Relaxed structures: I4/mmm In(101) on I4/mcm CuAl2(110)

9 cells of In(101) on 4 of CuAl2(110), with [010] along [001]; the film is strained by −2.0% and −3.4% in the plane and +4.4% along its normal. The learned potential PET-MAD placed the film on the substrate, for up to three pairs of terminations. DFT then relaxed up to 6 Å on each side of the interface, with the rest of the substrate held and the rest of the film rigid, and the same atoms of each slab alone.

The interface (Al48Cu24In45), relaxed in r2SCAN+rVV10:
117
Lattice="9.5824 0 0 4.7912 8.4711 0 0 0 38.4" pbc="T T F"
Al 4.783 0.748 6.97
Al 9.574 0.748 6.97
Al 4.786 3.498 6.968
Al 9.577 3.498 6.968
Al 7.179 4.984 6.97
Al 11.97 4.984 6.97
Al 7.182 7.733 6.968
Al 11.973 7.733 6.968
Al 2.391 2.121 8.219
Al 7.183 2.121 8.219
Al 4.787 6.357 8.219
Al 9.578 6.357 8.219
Cu 1.195 0.005 9.104
Cu 3.589 0.005 9.107
Cu 5.986 0.005 9.104
Cu 8.381 0.005 9.107
Cu 3.59 4.241 9.104
Cu 5.985 4.24 9.107
Cu 8.381 4.241 9.104
Cu 10.776 4.24 9.107
Al 4.786 2.123 9.808
Al 9.577 2.123 9.808
Al 7.181 6.359 9.808
Al 11.973 6.359 9.808
Al 2.392 0.781 11.203
Al 7.184 0.781 11.203
Al 2.393 3.469 11.201
Al 7.185 3.469 11.201
Al 4.788 5.017 11.203
Al 9.579 5.017 11.203
Al 4.789 7.705 11.201
Al 9.58 7.705 11.201
Al 4.791 2.118 12.527
Al 9.582 2.118 12.527
Al 7.187 6.353 12.527
Al 11.978 6.353 12.527
Cu 3.592 4.239 13.291
Cu 5.989 4.235 13.297
Cu 8.385 4.241 13.296
Cu 10.778 4.243 13.303
Cu 5.991 8.466 13.286
Cu 8.384 8.469 13.295
Cu 10.777 8.467 13.293
Cu 13.172 8.469 13.286
Al 2.394 2.123 14.009
Al 7.185 2.12 14.014
Al 4.791 6.35 14.003
Al 9.581 6.352 14.069
Al 4.788 0.767 15.386
Al 9.571 0.766 15.354
Al 4.795 3.496 15.399
Al 9.583 3.483 15.406
Al 7.192 4.962 15.427
Al 11.968 4.988 15.415
Al 7.213 7.668 15.378
Al 11.961 7.696 15.387
Al 2.394 2.119 16.657
Al 7.182 2.125 16.679
Al 4.792 6.341 16.667
Al 9.579 6.33 16.778
Cu 5.997 8.451 17.431
Cu 3.584 4.244 17.536
Cu 8.383 8.465 17.511
Cu 10.779 8.469 17.542
Cu 13.165 8.456 17.454
Cu 5.996 4.239 17.563
Cu 8.386 4.213 17.591
Cu 10.777 4.214 17.563
Al 4.785 2.122 17.9
Al 9.591 2.059 17.906
Al 7.198 6.362 18.075
Al 11.953 6.357 18.064
In 4.736 5.788 19.745
In 2.875 3.118 19.991
In 1.47 0.215 20.094
In 4.745 0.267 20.147
In 7.91 0.318 20.092
In 6.43 3.154 20.165
In 9.46 3.712 20.234
In 7.877 6.17 20.904
In 11.218 6.15 20.893
In 9.518 1.592 22.641
In 4.826 4.504 22.745
In 3.211 1.592 22.861
In 6.385 1.737 23.283
In 11.276 4.278 23.34
In 12.852 7.313 23.322
In 6.408 7.354 23.349
In 8.075 4.422 23.412
In 9.675 7.397 23.394
In 2.018 2.818 26.083
In 5.212 2.818 26.083
In 8.406 2.818 26.083
In 3.615 5.642 26.083
In 6.809 5.642 26.083
In 10.003 5.642 26.083
In 5.212 8.465 26.083
In 8.406 8.465 26.083
In 11.6 8.465 26.083
In 2.018 0.954 28.86
In 5.212 0.954 28.86
In 8.406 0.954 28.86
In 3.615 3.777 28.86
In 6.809 3.777 28.86
In 10.003 3.777 28.86
In 5.212 6.601 28.86
In 8.406 6.601 28.86
In 11.6 6.601 28.86
In 3.615 1.924 31.641
In 6.809 1.924 31.641
In 10.003 1.924 31.641
In 5.212 4.748 31.641
In 8.406 4.748 31.641
In 11.6 4.748 31.641
In 6.809 7.572 31.641
In 10.003 7.572 31.641
In 13.197 7.572 31.641

The strained slab of I4/mmm In(101) alone (In45), relaxed in r2SCAN+rVV10:
45
Lattice="9.5824 0 0 4.7912 8.4711 0 0 0 25.6" pbc="T T F"
In 1.414 0.574 7.123
In 4.609 0.573 7.125
In 7.802 0.575 7.126
In 3.022 3.396 7.13
In 6.215 3.399 7.127
In 9.409 3.398 7.129
In 4.606 6.222 7.122
In 7.8 6.222 7.124
In 10.995 6.219 7.12
In 3.18 1.694 9.957
In 6.373 1.696 9.956
In 9.568 1.695 9.956
In 4.769 4.521 9.956
In 7.963 4.519 9.956
In 11.157 4.519 9.955
In 6.368 7.343 9.953
In 9.563 7.341 9.953
In 12.756 7.343 9.953
In 1.56 2.611 12.794
In 4.754 2.611 12.794
In 7.948 2.611 12.794
In 3.157 5.435 12.794
In 6.351 5.435 12.794
In 9.545 5.435 12.794
In 4.754 8.259 12.794
In 7.948 8.259 12.794
In 11.143 8.259 12.794
In 1.56 0.747 15.571
In 4.754 0.747 15.571
In 7.949 0.747 15.571
In 3.157 3.571 15.571
In 6.351 3.571 15.571
In 9.546 3.571 15.571
In 4.754 6.394 15.571
In 7.949 6.394 15.571
In 11.143 6.394 15.571
In 3.157 1.718 18.353
In 6.351 1.718 18.353
In 9.546 1.718 18.353
In 4.754 4.541 18.353
In 7.949 4.541 18.353
In 11.143 4.541 18.353
In 6.351 7.365 18.353
In 9.546 7.365 18.353
In 12.74 7.365 18.353

The interface (Al48Cu24In45), relaxed in r2SCAN+rVV10:
117
Lattice="9.5824 0 0 4.7912 8.4711 0 0 0 38.4" pbc="T T F"
Al 4.788 2.121 6.956
Al 9.579 2.121 6.956
Al 7.183 6.357 6.956
Al 11.975 6.357 6.956
Cu 1.197 0.002 7.395
Cu 3.594 0 7.391
Cu 5.989 0.002 7.395
Cu 8.385 0 7.391
Cu 3.593 4.237 7.395
Cu 5.99 4.236 7.391
Cu 8.384 4.237 7.395
Cu 10.781 4.236 7.391
Al 2.395 2.119 8.104
Al 7.186 2.119 8.104
Al 4.791 6.355 8.104
Al 9.582 6.355 8.104
Al 4.79 0.754 9.497
Al 9.581 0.754 9.497
Al 4.79 3.489 9.496
Al 9.581 3.489 9.496
Al 7.186 4.99 9.497
Al 11.977 4.99 9.497
Al 7.185 7.725 9.496
Al 11.976 7.725 9.496
Al 2.396 2.118 10.831
Al 7.187 2.118 10.831
Al 4.792 6.354 10.831
Al 9.583 6.354 10.831
Cu 1.198 0 11.583
Cu 3.593 0 11.583
Cu 5.989 0 11.583
Cu 8.385 0 11.583
Cu 3.593 4.236 11.583
Cu 5.989 4.236 11.583
Cu 8.385 4.236 11.583
Cu 10.78 4.236 11.583
Al 4.791 2.118 12.352
Al 9.582 2.118 12.352
Al 7.187 6.353 12.352
Al 11.978 6.353 12.352
Al 2.379 0.768 13.683
Al 7.182 0.762 13.687
Al 2.391 3.445 13.659
Al 7.191 3.443 13.661
Al 4.777 5.028 13.654
Al 9.564 5.009 13.681
Al 4.795 7.703 13.695
Al 9.589 7.688 13.677
Al 4.779 2.102 15.046
Al 7.161 6.347 15.032
Al 11.972 6.359 15.034
Al 9.568 2.097 15.054
Cu 3.561 4.235 15.719
Cu 5.975 4.224 15.721
Cu 8.367 4.215 15.792
Cu 10.756 4.219 15.776
Cu 5.981 8.466 15.809
Cu 8.371 8.457 15.77
Cu 10.784 8.468 15.782
Cu 13.177 8.468 15.831
Al 9.574 6.344 16.578
Al 2.355 2.106 16.695
Al 7.192 2.117 16.701
Al 4.786 6.33 16.675
Al 4.763 3.448 17.707
Al 4.75 0.71 17.826
Al 7.111 4.953 17.843
Al 11.944 4.987 17.818
Al 7.212 7.627 17.848
Al 9.591 0.761 17.949
Al 9.563 3.478 17.916
Al 11.973 7.684 17.88
In 6.49 2.253 19.691
In 2.92 2.351 19.676
In 4.614 5.389 19.842
In 9.358 7.921 20.371
In 10.914 5.176 20.476
In 6.177 8.07 20.488
In 7.789 5.12 20.603
In 12.603 8.023 20.636
In 9.465 2.381 20.693
In 4.653 3.208 22.219
In 3.073 0.459 23.124
In 6.21 0.518 23.205
In 6.185 6.044 23.248
In 12.68 6.031 23.209
In 9.46 0.487 23.279
In 7.751 3.326 23.299
In 11.187 3.309 23.277
In 9.464 6.145 23.379
In 1.731 1.789 26.052
In 4.925 1.789 26.052
In 8.119 1.789 26.052
In 3.328 4.613 26.052
In 6.522 4.613 26.052
In 9.716 4.613 26.052
In 4.925 7.437 26.052
In 8.119 7.437 26.052
In 11.314 7.437 26.052
In 3.328 2.748 28.829
In 6.522 2.748 28.829
In 9.717 2.748 28.829
In 4.925 5.572 28.829
In 8.12 5.572 28.829
In 11.314 5.572 28.829
In 6.522 8.396 28.829
In 9.717 8.396 28.829
In 12.911 8.396 28.829
In 3.328 0.895 31.61
In 6.522 0.895 31.61
In 9.717 0.895 31.61
In 4.925 3.719 31.61
In 8.12 3.719 31.61
In 11.314 3.719 31.61
In 6.522 6.543 31.61
In 9.717 6.543 31.61
In 12.911 6.543 31.61
